Relaxed surfaces of Ge2Ta2O7 (Cmc21)

Miller indices refer to the conventional cell with roughly a = 3.9 Å, b = 26.6 Å, c = 5.8 Å. A slab's termination, or an adsorbate's site, needn't be the most stable one. Unless it was free, the lattice is the bulk crystal's, which may come from another functional.

A (130) slab (12 Ge, 42 O and 12 Ta atoms), relaxed in r2SCAN with the first 26 atoms held:
66
Lattice="5.6915 0 0 0 14.3115 0 0 0 25.4631" pbc="T T F"
O 3.233 5.16 10.765
O 1.906 0.655 10.885
O 4.752 0.944 11.014
O 0.387 10.751 11.133
Ge 0.86 6.641 11.43
Ta 0.383 2.112 11.538
O 2.274 3.043 11.956
Ge 0.014 12.709 12.012
O 1.608 8.193 12.127
O 3.709 12.937 12.114
O 5.012 3.51 12.166
O 4.654 8.701 12.355
Ta 3.4 4.673 12.688
Ta 0.554 9.639 12.775
O 1.809 5.61 13.108
O 0.863 1.375 13.349
O 4.454 6.118 13.336
O 2.167 10.802 13.297
Ge 2.859 1.602 13.451
O 5.12 11.269 13.507
Ta 3.229 12.2 13.925
Ge 3.706 7.671 14.033
O 3.233 3.561 14.33
O 1.906 13.367 14.449
O 4.752 13.656 14.578
O 0.387 9.151 14.698
O 0.392 2.936 6.8
O 0.126 12.388 7.68
O 2.325 4.918 7.905
Ge 0.63 7.98 8.06
Ta 0.697 3.957 8.155
Ge 5.539 14.135 8.257
O 4.964 5.174 8.374
O 1.32 9.623 8.568
O 3.654 14.281 8.572
O 4.406 10.317 8.929
Ta 3.38 6 9.127
Ta 0.358 11.198 9.111
O 4.388 7.666 9.211
O 1.764 7.098 9.342
O 2.08 12.217 9.739
O 0.827 2.883 9.75
Ge 3.442 9.246 10.019
O 5.1 12.841 10.085
Ta 3.198 13.557 10.237
Ge 3.007 2.271 10.258
Ta 0.352 0.754 15.226
Ge 0.161 12.04 15.205
O 2.254 1.47 15.378
Ge 0.596 5.066 15.444
O 4.926 2.094 15.724
O 3.673 11.428 15.713
O 4.61 7.213 16.121
O 1.542 6.645 16.252
Ta 0.534 8.311 16.336
Ta 3.203 3.114 16.352
O 1.56 3.995 16.534
O 0.808 0.03 16.891
O 4.166 4.689 16.895
O 2.118 9.138 17.089
Ge 2.693 0.176 17.206
Ta 3.543 10.355 17.308
Ge 3.476 6.332 17.403
O 5.17 9.394 17.558
O 2.972 1.923 17.784
O 3.238 11.376 18.663

A (130) slab (12 Ge, 42 O and 12 Ta atoms), relaxed in r2SCAN with the first 34 atoms held:
66
Lattice="5.6915 0 0 0 14.3115 0 0 0 25.4631" pbc="T T F"
O 0.392 2.936 5.55
O 0.126 12.388 6.43
O 2.325 4.918 6.655
Ge 0.63 7.98 6.81
Ta 0.697 3.957 6.905
Ge 5.539 14.135 7.007
O 4.964 5.174 7.124
O 1.32 9.623 7.318
O 3.654 14.281 7.322
O 4.406 10.317 7.679
Ta 3.38 6 7.877
Ta 0.358 11.198 7.861
O 4.388 7.666 7.961
O 1.764 7.098 8.092
O 0.827 2.883 8.5
O 2.08 12.217 8.489
Ge 3.442 9.246 8.769
O 5.1 12.841 8.835
Ge 3.007 2.271 9.008
Ta 3.198 13.557 8.987
O 3.233 5.16 9.515
O 1.906 0.655 9.635
O 4.752 0.944 9.764
O 0.387 10.751 9.883
Ge 0.86 6.641 10.18
Ta 0.383 2.112 10.288
O 2.274 3.043 10.706
Ge 0.014 12.709 10.762
O 5.012 3.51 10.916
O 1.608 8.193 10.877
O 3.709 12.937 10.864
O 4.654 8.701 11.105
Ta 3.4 4.673 11.438
Ta 0.554 9.639 11.525
O 1.808 5.692 11.536
O 4.424 6.177 11.98
O 2.234 10.731 12.022
O 0.782 1.328 12.069
Ge 2.868 1.677 12.32
Ge 3.606 7.788 12.371
O 5.233 11.298 12.395
Ta 3.23 12.133 12.667
O 3.167 3.606 13.057
O 1.776 13.155 13.274
O 0.5 8.923 13.42
O 4.875 13.513 13.597
Ta 0.357 0.748 13.997
O 2.166 1.555 14.082
Ge 0.296 12.016 14.094
Ge 0.569 5.024 14.351
O 3.5 11.286 14.405
O 4.86 2.04 14.455
O 1.615 6.531 15.049
O 4.716 7.048 15.128
Ta 0.549 8.205 15.123
Ta 3.139 2.995 15.164
O 1.526 3.898 15.433
O 0.839 0.125 15.736
O 4.159 4.541 15.668
O 2.111 8.998 15.969
Ta 3.491 10.294 16.031
Ge 3.465 6.205 16.242
O 5.167 9.422 16.211
O 2.961 1.802 16.616
Ge 1.963 0.364 17.161
O 3.239 11.419 17.327

A (130) slab with CO added as an adsorbate (1 C, 24 Ge, 85 O and 24 Ta atoms), relaxed in r2SCAN with the first 68 atoms held:
134
Lattice="11.3831 0 0 0 14.3115 0 0 0 25.4631" pbc="T T F"
O 0.392 2.936 5.55
O 6.083 2.936 5.55
O 0.126 12.388 6.43
O 5.818 12.388 6.43
O 2.325 4.918 6.655
O 8.016 4.918 6.655
Ge 0.63 7.98 6.81
Ge 6.322 7.98 6.81
Ta 0.697 3.957 6.905
Ta 6.389 3.957 6.905
Ge 5.539 14.135 7.007
Ge 11.23 14.135 7.007
O 4.964 5.174 7.124
O 10.655 5.174 7.124
O 1.32 9.623 7.318
O 7.012 9.623 7.318
O 3.654 14.281 7.322
O 9.345 14.281 7.322
O 4.406 10.317 7.679
O 10.097 10.317 7.679
Ta 3.38 6 7.877
Ta 9.072 6 7.877
Ta 0.358 11.198 7.861
Ta 6.049 11.198 7.861
O 4.388 7.666 7.961
O 10.08 7.666 7.961
O 1.764 7.098 8.092
O 7.456 7.098 8.092
O 0.827 2.883 8.5
O 6.519 2.883 8.5
O 2.08 12.217 8.489
O 7.772 12.217 8.489
Ge 3.442 9.246 8.769
Ge 9.133 9.246 8.769
O 5.1 12.841 8.835
O 10.791 12.841 8.835
Ge 3.007 2.271 9.008
Ge 8.699 2.271 9.008
Ta 3.198 13.557 8.987
Ta 8.89 13.557 8.987
O 3.233 5.16 9.515
O 8.925 5.16 9.515
O 1.906 0.655 9.635
O 7.598 0.655 9.635
O 4.752 0.944 9.764
O 10.444 0.944 9.764
O 0.387 10.751 9.883
O 6.079 10.751 9.883
Ge 0.86 6.641 10.18
Ge 6.552 6.641 10.18
Ta 0.383 2.112 10.288
Ta 6.075 2.112 10.288
O 2.274 3.043 10.706
O 7.966 3.043 10.706
Ge 0.014 12.709 10.762
Ge 5.705 12.709 10.762
O 5.012 3.51 10.916
O 10.704 3.51 10.916
O 1.608 8.193 10.877
O 7.299 8.193 10.877
O 3.709 12.937 10.864
O 9.401 12.937 10.864
O 4.654 8.701 11.105
O 10.346 8.701 11.105
Ta 3.4 4.673 11.438
Ta 9.091 4.673 11.438
Ta 0.554 9.639 11.525
Ta 6.246 9.639 11.525
O 1.811 5.692 11.536
O 7.493 5.685 11.539
O 4.431 6.172 11.981
O 10.106 6.181 11.98
O 2.232 10.736 12.023
O 7.921 10.738 12.028
O 0.786 1.33 12.067
O 6.48 1.335 12.075
Ge 2.875 1.676 12.315
Ge 8.55 1.67 12.311
Ge 3.618 7.785 12.38
Ge 9.289 7.796 12.372
O 5.224 11.306 12.393
O 10.922 11.298 12.395
Ta 3.222 12.144 12.662
Ta 8.917 12.143 12.667
O 3.164 3.598 13.055
O 8.857 3.608 13.056
O 1.765 13.163 13.268
O 7.468 13.167 13.274
O 0.513 8.922 13.421
O 6.184 8.926 13.426
O 4.874 13.525 13.596
O 10.565 13.517 13.592
Ta 0.369 0.74 13.991
Ta 6.048 0.75 14.003
O 2.18 1.534 14.077
O 7.863 1.558 14.087
Ge 0.285 12.014 14.088
Ge 5.977 12.013 14.089
Ge 0.539 4.994 14.346
Ge 6.315 5 14.268
O 10.559 2.037 14.442
O 3.492 11.32 14.407
O 9.206 11.309 14.409
O 4.865 2.046 14.462
O 7.334 6.523 14.891
O 4.675 7.052 15.034
O 1.619 6.513 15.079
O 10.413 7.04 15.091
Ta 0.559 8.197 15.117
Ta 6.224 8.163 15.128
Ta 3.129 2.998 15.16
Ta 8.852 2.983 15.155
O 1.49 3.858 15.415
O 7.262 3.934 15.426
O 9.907 4.533 15.63
O 0.838 0.127 15.738
O 6.534 0.133 15.745
O 4.106 4.555 15.666
O 7.825 8.998 15.904
O 2.116 8.998 15.959
Ta 3.479 10.314 16.021
Ta 9.195 10.287 16.015
Ge 3.437 6.237 16.2
Ge 9.151 6.186 16.158
O 10.865 9.399 16.209
O 5.158 9.462 16.163
O 2.963 1.801 16.615
O 8.661 1.809 16.619
Ge 1.969 0.36 17.157
Ge 7.679 0.351 17.151
O 3.237 11.42 17.337
O 8.913 11.379 17.336
C 6.284 7.384 17.578
O 6.343 7.296 18.696

A (130) slab with CO added as an adsorbate (1 C, 24 Ge, 85 O and 24 Ta atoms), relaxed in r2SCAN with the first 68 atoms held:
134
Lattice="11.3831 0 0 0 14.3115 0 0 0 25.4631" pbc="T T F"
O 0.392 2.936 5.55
O 6.083 2.936 5.55
O 0.126 12.388 6.43
O 5.818 12.388 6.43
O 2.325 4.918 6.655
O 8.016 4.918 6.655
Ge 0.63 7.98 6.81
Ge 6.322 7.98 6.81
Ta 0.697 3.957 6.905
Ta 6.389 3.957 6.905
Ge 5.539 14.135 7.007
Ge 11.23 14.135 7.007
O 4.964 5.174 7.124
O 10.655 5.174 7.124
O 1.32 9.623 7.318
O 7.012 9.623 7.318
O 3.654 14.281 7.322
O 9.345 14.281 7.322
O 4.406 10.317 7.679
O 10.097 10.317 7.679
Ta 3.38 6 7.877
Ta 9.072 6 7.877
Ta 0.358 11.198 7.861
Ta 6.049 11.198 7.861
O 4.388 7.666 7.961
O 10.08 7.666 7.961
O 1.764 7.098 8.092
O 7.456 7.098 8.092
O 0.827 2.883 8.5
O 6.519 2.883 8.5
O 2.08 12.217 8.489
O 7.772 12.217 8.489
Ge 3.442 9.246 8.769
Ge 9.133 9.246 8.769
O 5.1 12.841 8.835
O 10.791 12.841 8.835
Ge 3.007 2.271 9.008
Ge 8.699 2.271 9.008
Ta 3.198 13.557 8.987
Ta 8.89 13.557 8.987
O 3.233 5.16 9.515
O 8.925 5.16 9.515
O 1.906 0.655 9.635
O 7.598 0.655 9.635
O 4.752 0.944 9.764
O 10.444 0.944 9.764
O 0.387 10.751 9.883
O 6.079 10.751 9.883
Ge 0.86 6.641 10.18
Ge 6.552 6.641 10.18
Ta 0.383 2.112 10.288
Ta 6.075 2.112 10.288
O 2.274 3.043 10.706
O 7.966 3.043 10.706
Ge 0.014 12.709 10.762
Ge 5.705 12.709 10.762
O 5.012 3.51 10.916
O 10.704 3.51 10.916
O 1.608 8.193 10.877
O 7.299 8.193 10.877
O 3.709 12.937 10.864
O 9.401 12.937 10.864
O 4.654 8.701 11.105
O 10.346 8.701 11.105
Ta 3.4 4.673 11.438
Ta 9.091 4.673 11.438
Ta 0.554 9.639 11.525
Ta 6.246 9.639 11.525
O 1.806 5.69 11.512
O 7.512 5.707 11.521
O 4.394 6.191 11.993
O 10.127 6.169 11.986
O 2.244 10.735 12.029
O 7.925 10.756 11.97
O 6.413 1.309 12.061
O 0.736 1.351 12.095
Ge 2.803 1.703 12.347
Ge 8.512 1.699 12.369
Ge 3.592 7.817 12.362
Ge 9.288 7.779 12.354
O 5.226 11.248 12.44
O 10.924 11.293 12.4
Ta 3.235 12.131 12.7
Ta 8.897 12.146 12.656
O 3.091 3.603 13.054
O 8.818 3.627 13.067
O 1.76 13.137 13.293
O 7.441 13.151 13.276
O 0.63 8.916 13.425
O 6.432 8.868 13.376
O 4.84 13.486 13.575
O 10.522 13.524 13.58
Ta 0.211 0.8 14.01
Ta 5.958 0.753 13.996
O 2.035 1.612 14.133
O 7.715 1.635 14.085
Ge 0.289 12.032 14.068
Ge 5.978 12.007 14.12
Ge 5.766 4.756 14.27
Ge 0.705 5.213 14.309
O 9.161 11.278 14.382
O 4.731 2 14.498
O 10.401 2.054 14.481
O 3.49 11.316 14.471
O 2.096 6.637 14.799
O 5.352 6.583 15.089
O 8.031 6.888 15.072
Ta 6.587 8.12 15.06
Ta 0.811 8.195 15.127
Ta 2.987 2.961 15.207
Ta 8.643 3.136 15.168
O 11.025 6.684 15.337
O 7.038 4.054 15.402
O 1.537 4.07 15.54
O 4.203 4.462 15.522
O 6.461 0.106 15.712
O 0.687 0.194 15.772
O 9.695 4.553 15.76
O 5.01 9.043 15.821
O 10.816 9.242 16.01
Ta 9.244 10.329 16.021
Ge 3.678 6.25 16.069
Ta 3.606 10.256 16.073
O 2.172 8.95 16.211
O 7.652 9.32 16.159
Ge 9.362 6.299 16.341
O 8.464 1.908 16.612
O 2.783 1.862 16.717
C 1.589 11.466 17.019
Ge 7.59 0.406 17.132
Ge 1.512 0.687 17.31
O 9.327 11.5 17.296
O 4.055 11.145 17.505
O 0.947 11.809 17.879

A (130) slab (24 Ge, 84 O and 24 Ta atoms), relaxed in r2SCAN with the first 68 atoms held:
132
Lattice="11.3831 0 0 0 14.3115 0 0 0 25.4631" pbc="T T F"
O 0.392 2.936 5.55
O 6.083 2.936 5.55
O 0.126 12.388 6.43
O 5.818 12.388 6.43
O 2.325 4.918 6.655
O 8.016 4.918 6.655
Ge 0.63 7.98 6.81
Ge 6.322 7.98 6.81
Ta 0.697 3.957 6.905
Ta 6.389 3.957 6.905
Ge 5.539 14.135 7.007
Ge 11.23 14.135 7.007
O 4.964 5.174 7.124
O 10.655 5.174 7.124
O 1.32 9.623 7.318
O 7.012 9.623 7.318
O 3.654 14.281 7.322
O 9.345 14.281 7.322
O 4.406 10.317 7.679
O 10.097 10.317 7.679
Ta 3.38 6 7.877
Ta 9.072 6 7.877
Ta 0.358 11.198 7.861
Ta 6.049 11.198 7.861
O 4.388 7.666 7.961
O 10.08 7.666 7.961
O 1.764 7.098 8.092
O 7.456 7.098 8.092
O 0.827 2.883 8.5
O 6.519 2.883 8.5
O 2.08 12.217 8.489
O 7.772 12.217 8.489
Ge 3.442 9.246 8.769
Ge 9.133 9.246 8.769
O 5.1 12.841 8.835
O 10.791 12.841 8.835
Ge 3.007 2.271 9.008
Ge 8.699 2.271 9.008
Ta 3.198 13.557 8.987
Ta 8.89 13.557 8.987
O 3.233 5.16 9.515
O 8.925 5.16 9.515
O 1.906 0.655 9.635
O 7.598 0.655 9.635
O 4.752 0.944 9.764
O 10.444 0.944 9.764
O 0.387 10.751 9.883
O 6.079 10.751 9.883
Ge 0.86 6.641 10.18
Ge 6.552 6.641 10.18
Ta 0.383 2.112 10.288
Ta 6.075 2.112 10.288
O 2.274 3.043 10.706
O 7.966 3.043 10.706
Ge 0.014 12.709 10.762
Ge 5.705 12.709 10.762
O 5.012 3.51 10.916
O 10.704 3.51 10.916
O 1.608 8.193 10.877
O 7.299 8.193 10.877
O 3.709 12.937 10.864
O 9.401 12.937 10.864
O 4.654 8.701 11.105
O 10.346 8.701 11.105
Ta 3.4 4.673 11.438
Ta 9.091 4.673 11.438
Ta 0.554 9.639 11.525
Ta 6.246 9.639 11.525
O 1.806 5.691 11.536
O 7.501 5.694 11.535
O 4.422 6.178 11.979
O 10.118 6.177 11.98
O 2.234 10.732 12.022
O 7.928 10.73 12.022
O 0.782 1.329 12.07
O 6.473 1.328 12.068
Ge 2.865 1.677 12.32
Ge 8.562 1.678 12.321
Ge 3.606 7.789 12.373
Ge 9.298 7.786 12.37
O 5.234 11.3 12.394
O 10.924 11.3 12.396
Ta 3.232 12.133 12.668
Ta 8.922 12.133 12.667
O 3.168 3.609 13.057
O 8.858 3.605 13.058
O 1.779 13.156 13.276
O 7.466 13.154 13.273
O 0.498 8.923 13.421
O 6.189 8.925 13.42
O 4.873 13.514 13.597
O 10.568 13.517 13.598
Ta 6.048 0.747 13.996
Ta 0.356 0.753 14.001
O 2.164 1.563 14.084
O 7.858 1.55 14.081
Ge 0.298 12.022 14.095
Ge 5.99 12.018 14.093
Ge 0.58 5.033 14.351
Ge 6.24 5.015 14.357
O 3.502 11.283 14.405
O 9.189 11.291 14.405
O 4.86 2.042 14.451
O 10.551 2.044 14.46
O 1.628 6.538 15.043
O 7.276 6.527 15.068
O 10.421 7.036 15.14
O 4.687 7.072 15.117
Ta 0.55 8.209 15.124
Ta 6.228 8.205 15.124
Ta 3.147 3.001 15.163
Ta 8.824 2.995 15.167
O 1.539 3.913 15.439
O 7.206 3.888 15.43
O 0.842 0.128 15.738
O 6.527 0.124 15.735
O 4.176 4.549 15.652
O 9.834 4.54 15.682
O 2.107 9.002 15.975
O 7.797 9.002 15.962
Ta 3.491 10.295 16.034
Ta 9.175 10.297 16.029
Ge 3.457 6.211 16.235
O 5.166 9.426 16.223
O 10.852 9.424 16.204
Ge 9.158 6.205 16.252
O 2.968 1.807 16.614
O 8.648 1.798 16.617
Ge 1.969 0.37 17.161
Ge 7.65 0.362 17.162
O 3.235 11.424 17.325
O 8.922 11.421 17.326

A (130) slab (24 Ge, 84 O and 24 Ta atoms), relaxed in HSE06+D4 with the first 68 atoms held:
132
Lattice="11.3831 0 0 0 14.3115 0 0 0 25.4631" pbc="T T F"
O 0.392 2.936 5.55
O 6.083 2.936 5.55
O 0.126 12.388 6.43
O 5.818 12.388 6.43
O 2.325 4.918 6.655
O 8.016 4.918 6.655
Ge 0.63 7.98 6.81
Ge 6.322 7.98 6.81
Ta 0.697 3.957 6.905
Ta 6.389 3.957 6.905
Ge 5.539 14.135 7.007
Ge 11.23 14.135 7.007
O 4.964 5.174 7.124
O 10.655 5.174 7.124
O 1.32 9.623 7.318
O 7.012 9.623 7.318
O 3.654 14.281 7.322
O 9.345 14.281 7.322
O 4.406 10.317 7.679
O 10.097 10.317 7.679
Ta 3.38 6 7.877
Ta 9.072 6 7.877
Ta 0.358 11.198 7.861
Ta 6.049 11.198 7.861
O 4.388 7.666 7.961
O 10.08 7.666 7.961
O 1.764 7.098 8.092
O 7.456 7.098 8.092
O 0.827 2.883 8.5
O 6.519 2.883 8.5
O 2.08 12.217 8.489
O 7.772 12.217 8.489
Ge 3.442 9.246 8.769
Ge 9.133 9.246 8.769
O 5.1 12.841 8.835
O 10.791 12.841 8.835
Ge 3.007 2.271 9.008
Ge 8.699 2.271 9.008
Ta 3.198 13.557 8.987
Ta 8.89 13.557 8.987
O 3.233 5.16 9.515
O 8.925 5.16 9.515
O 1.906 0.655 9.635
O 7.598 0.655 9.635
O 4.752 0.944 9.764
O 10.444 0.944 9.764
O 0.387 10.751 9.883
O 6.079 10.751 9.883
Ge 0.86 6.641 10.18
Ge 6.552 6.641 10.18
Ta 0.383 2.112 10.288
Ta 6.075 2.112 10.288
O 2.274 3.043 10.706
O 7.966 3.043 10.706
Ge 0.014 12.709 10.762
Ge 5.705 12.709 10.762
O 5.012 3.51 10.916
O 10.704 3.51 10.916
O 1.608 8.193 10.877
O 7.299 8.193 10.877
O 3.709 12.937 10.864
O 9.401 12.937 10.864
O 4.654 8.701 11.105
O 10.346 8.701 11.105
Ta 3.4 4.673 11.438
Ta 9.091 4.673 11.438
Ta 0.554 9.639 11.525
Ta 6.246 9.639 11.525
O 1.811 5.681 11.546
O 7.503 5.681 11.546
O 0.775 1.311 12.042
O 6.466 1.311 12.042
O 4.414 6.175 11.981
O 10.106 6.175 11.981
O 2.226 10.732 12.019
O 7.917 10.732 12.019
Ge 2.886 1.668 12.293
Ge 8.578 1.668 12.293
Ge 3.617 7.793 12.389
Ge 9.309 7.793 12.389
O 5.222 11.293 12.377
O 10.914 11.293 12.377
Ta 3.228 12.131 12.649
Ta 8.919 12.131 12.649
O 3.192 3.598 13.04
O 8.884 3.598 13.04
O 1.781 13.156 13.24
O 7.473 13.156 13.24
O 0.486 8.941 13.41
O 6.178 8.941 13.41
O 4.878 13.509 13.554
O 10.57 13.509 13.554
Ta 0.361 0.739 13.953
Ta 6.052 0.739 13.953
O 2.159 1.559 14.038
O 7.851 1.559 14.038
Ge 0.292 12.018 14.068
Ge 5.984 12.018 14.068
Ge 0.606 5.042 14.252
Ge 6.297 5.042 14.252
O 4.855 2.015 14.411
O 10.547 2.015 14.411
O 3.503 11.299 14.388
O 9.195 11.299 14.388
O 1.592 6.567 14.962
O 7.283 6.567 14.962
Ta 3.155 2.99 15.121
Ta 8.847 2.99 15.121
O 4.722 7.062 15.138
O 10.413 7.062 15.138
Ta 0.55 8.223 15.105
Ta 6.241 8.223 15.105
O 1.556 3.919 15.342
O 7.248 3.919 15.342
O 0.846 0.094 15.676
O 6.537 0.094 15.676
O 4.167 4.521 15.656
O 9.858 4.521 15.656
O 2.098 9.024 15.948
O 7.789 9.024 15.948
Ta 3.48 10.315 16.012
Ta 9.171 10.315 16.012
Ge 3.507 6.18 16.232
Ge 9.198 6.18 16.232
O 5.15 9.447 16.175
O 10.841 9.447 16.175
O 2.948 1.796 16.561
O 8.639 1.796 16.561
Ge 1.981 0.331 17.09
Ge 7.673 0.331 17.09
O 3.232 11.45 17.293
O 8.924 11.45 17.293

A (130) slab with CO added as an adsorbate (1 C, 24 Ge, 85 O and 24 Ta atoms), relaxed in HSE06+D4 with the first 68 atoms held:
134
Lattice="11.3831 0 0 0 14.3115 0 0 0 25.4631" pbc="T T F"
O 0.392 2.936 5.55
O 6.083 2.936 5.55
O 0.126 12.388 6.43
O 5.818 12.388 6.43
O 2.325 4.918 6.655
O 8.016 4.918 6.655
Ge 0.63 7.98 6.81
Ge 6.322 7.98 6.81
Ta 0.697 3.957 6.905
Ta 6.389 3.957 6.905
Ge 5.539 14.135 7.007
Ge 11.23 14.135 7.007
O 4.964 5.174 7.124
O 10.655 5.174 7.124
O 1.32 9.623 7.318
O 7.012 9.623 7.318
O 3.654 14.281 7.322
O 9.345 14.281 7.322
O 4.406 10.317 7.679
O 10.097 10.317 7.679
Ta 3.38 6 7.877
Ta 9.072 6 7.877
Ta 0.358 11.198 7.861
Ta 6.049 11.198 7.861
O 4.388 7.666 7.961
O 10.08 7.666 7.961
O 1.764 7.098 8.092
O 7.456 7.098 8.092
O 0.827 2.883 8.5
O 6.519 2.883 8.5
O 2.08 12.217 8.489
O 7.772 12.217 8.489
Ge 3.442 9.246 8.769
Ge 9.133 9.246 8.769
O 5.1 12.841 8.835
O 10.791 12.841 8.835
Ge 3.007 2.271 9.008
Ge 8.699 2.271 9.008
Ta 3.198 13.557 8.987
Ta 8.89 13.557 8.987
O 3.233 5.16 9.515
O 8.925 5.16 9.515
O 1.906 0.655 9.635
O 7.598 0.655 9.635
O 4.752 0.944 9.764
O 10.444 0.944 9.764
O 0.387 10.751 9.883
O 6.079 10.751 9.883
Ge 0.86 6.641 10.18
Ge 6.552 6.641 10.18
Ta 0.383 2.112 10.288
Ta 6.075 2.112 10.288
O 2.274 3.043 10.706
O 7.966 3.043 10.706
Ge 0.014 12.709 10.762
Ge 5.705 12.709 10.762
O 5.012 3.51 10.916
O 10.704 3.51 10.916
O 1.608 8.193 10.877
O 7.299 8.193 10.877
O 3.709 12.937 10.864
O 9.401 12.937 10.864
O 4.654 8.701 11.105
O 10.346 8.701 11.105
Ta 3.4 4.673 11.438
Ta 9.091 4.673 11.438
Ta 0.554 9.639 11.525
Ta 6.246 9.639 11.525
O 1.808 5.676 11.546
O 7.501 5.678 11.545
O 0.773 1.316 12.045
O 6.466 1.316 12.044
O 4.409 6.175 11.986
O 10.106 6.171 11.981
O 2.226 10.74 12.025
O 7.911 10.738 12.024
Ge 2.885 1.672 12.293
Ge 8.576 1.671 12.295
Ge 3.615 7.797 12.39
Ge 9.317 7.794 12.401
O 5.221 11.287 12.382
O 10.909 11.299 12.372
Ta 3.222 12.143 12.65
Ta 8.914 12.141 12.646
O 3.186 3.595 13.039
O 8.873 3.595 13.038
O 1.776 13.167 13.236
O 7.467 13.166 13.238
O 0.488 8.949 13.41
O 6.196 8.922 13.411
O 4.881 13.512 13.55
O 10.562 13.514 13.548
Ta 0.353 0.737 13.95
Ta 6.057 0.738 13.956
O 2.156 1.554 14.043
O 7.854 1.556 14.041
Ge 0.283 12.012 14.063
Ge 5.978 12.017 14.064
Ge 0.618 5.01 14.188
Ge 6.316 5.026 14.238
O 4.848 2.008 14.409
O 10.546 2.019 14.413
O 3.512 11.334 14.397
O 9.191 11.321 14.388
O 1.586 6.542 14.836
O 7.384 6.554 14.967
O 10.35 7.095 15.006
Ta 3.147 2.969 15.127
Ta 8.848 2.999 15.121
Ta 0.533 8.173 15.101
Ta 6.285 8.211 15.103
O 4.814 6.986 15.151
O 1.566 3.928 15.338
O 7.221 3.895 15.339
O 9.818 4.552 15.617
O 0.834 0.092 15.676
O 6.538 0.104 15.684
O 4.185 4.49 15.66
O 2.13 9.011 15.87
O 7.808 9.024 15.956
Ta 3.492 10.298 15.988
Ta 9.183 10.333 16.008
Ge 9.132 6.237 16.145
O 5.159 9.408 16.141
O 10.85 9.482 16.141
Ge 3.53 6.143 16.182
O 2.93 1.787 16.572
O 8.65 1.809 16.569
Ge 1.971 0.31 17.086
Ge 7.685 0.343 17.091
O 3.224 11.374 17.316
O 8.95 11.458 17.302
C 0.604 7.353 17.555
O 0.674 7.187 18.658

A (130) slab (12 Ge, 42 O and 12 Ta atoms), relaxed in r2SCAN with the first 28 atoms held:
66
Lattice="5.6915 0 0 0 14.3115 0 0 0 25.4631" pbc="T T F"
Ge 3.706 9.27 10.469
O 3.233 5.16 10.765
O 1.906 0.655 10.885
O 4.752 0.944 11.014
O 0.387 10.751 11.133
Ge 0.86 6.641 11.43
Ta 0.383 2.112 11.538
O 2.274 3.043 11.956
Ge 0.014 12.709 12.012
O 1.608 8.193 12.127
O 3.709 12.937 12.114
O 5.012 3.51 12.166
O 4.654 8.701 12.355
Ta 3.4 4.673 12.688
Ta 0.554 9.639 12.775
O 1.809 5.61 13.108
O 0.863 1.375 13.349
O 4.454 6.118 13.336
O 2.167 10.802 13.297
Ge 2.859 1.602 13.451
O 5.12 11.269 13.507
Ta 3.229 12.2 13.925
Ge 3.706 7.671 14.033
O 3.233 3.561 14.33
O 1.906 13.367 14.449
O 4.752 13.656 14.578
O 0.387 9.151 14.698
Ge 0.86 5.041 14.994
O 0.442 3.045 6.801
O 0.063 12.371 7.658
O 2.326 5.031 7.95
Ge 0.661 8.013 8.144
Ta 0.723 4.033 8.183
Ge 5.52 14.12 8.249
O 4.975 5.237 8.405
O 1.336 9.663 8.503
O 3.637 14.292 8.569
O 4.453 10.266 9.101
Ta 0.374 11.194 9.086
Ta 3.418 6.084 9.191
O 1.806 7.178 9.455
O 4.49 7.667 9.529
O 2.062 12.234 9.748
O 0.84 2.906 9.757
O 5.102 12.858 10.079
Ge 2.99 2.267 10.237
Ta 3.201 13.557 10.234
Ta 0.355 0.755 15.229
Ge 0.144 12.044 15.226
O 2.257 1.453 15.384
O 4.907 2.078 15.715
O 3.686 11.405 15.706
O 1.645 6.644 15.934
O 4.652 7.134 16.008
Ta 0.573 8.227 16.272
Ta 3.22 3.118 16.377
O 1.608 4.046 16.362
O 0.791 0.019 16.894
O 4.182 4.648 16.96
O 2.129 9.074 17.058
Ge 2.674 0.192 17.214
Ge 3.507 6.298 17.319
Ta 3.569 10.279 17.28
O 5.172 9.281 17.513
O 2.909 1.941 17.805
O 3.288 11.267 18.662

A (130) slab with OH added as an adsorbate (12 Ge, 1 H, 43 O and 12 Ta atoms, net moment 1 μB), relaxed in r2SCAN with the first 45 atoms held:
68
Lattice="5.6915 0 0 0 14.3115 0 0 0 25.4631" pbc="T T F"
O 0.442 3.045 5.551
O 0.063 12.371 6.408
O 2.326 5.031 6.7
Ta 0.723 4.033 6.933
Ge 0.661 8.013 6.894
Ge 5.52 14.12 6.999
O 4.975 5.237 7.155
O 1.336 9.663 7.253
O 3.637 14.292 7.319
Ta 0.374 11.194 7.836
Ta 3.418 6.084 7.941
O 4.453 10.266 7.851
O 1.806 7.178 8.205
O 4.49 7.667 8.279
O 0.84 2.906 8.507
O 2.062 12.234 8.498
O 5.102 12.858 8.829
Ge 2.99 2.267 8.987
Ta 3.201 13.557 8.984
Ge 3.706 9.27 9.219
O 3.233 5.16 9.515
O 1.906 0.655 9.635
O 4.752 0.944 9.764
O 0.387 10.751 9.883
Ge 0.86 6.641 10.18
Ta 0.383 2.112 10.288
O 2.274 3.043 10.706
Ge 0.014 12.709 10.762
O 5.012 3.51 10.916
O 1.608 8.193 10.877
O 3.709 12.937 10.864
O 4.654 8.701 11.105
Ta 3.4 4.673 11.438
Ta 0.554 9.639 11.525
O 1.809 5.61 11.858
O 2.167 10.802 12.047
O 0.863 1.375 12.099
O 4.454 6.118 12.086
Ge 2.859 1.602 12.201
O 5.12 11.269 12.257
Ta 3.229 12.2 12.675
Ge 3.706 7.671 12.783
O 3.233 3.561 13.08
O 1.906 13.367 13.199
O 4.752 13.656 13.328
O 0.389 9.115 13.446
Ge 0.973 5.265 13.67
Ta 0.333 0.733 13.974
Ge 0.118 11.966 13.984
O 2.236 1.475 14.137
O 1.61 6.773 14.316
O 4.864 2.064 14.47
O 4.55 7.177 14.54
O 3.708 11.462 14.461
O 1.591 4.18 14.941
Ta 3.255 3.172 15.091
Ta 0.525 8.206 15.104
O 0.778 0.046 15.648
O 4.274 4.614 15.71
O 2.075 9.096 15.795
Ge 2.65 0.282 15.944
Ta 3.474 10.343 16.028
Ge 3.941 6.369 16.228
O 5.075 9.381 16.191
O 2.82 2.068 16.53
H 0.711 6.001 16.66
O 0.169 6.802 16.664
O 3.197 11.331 17.414
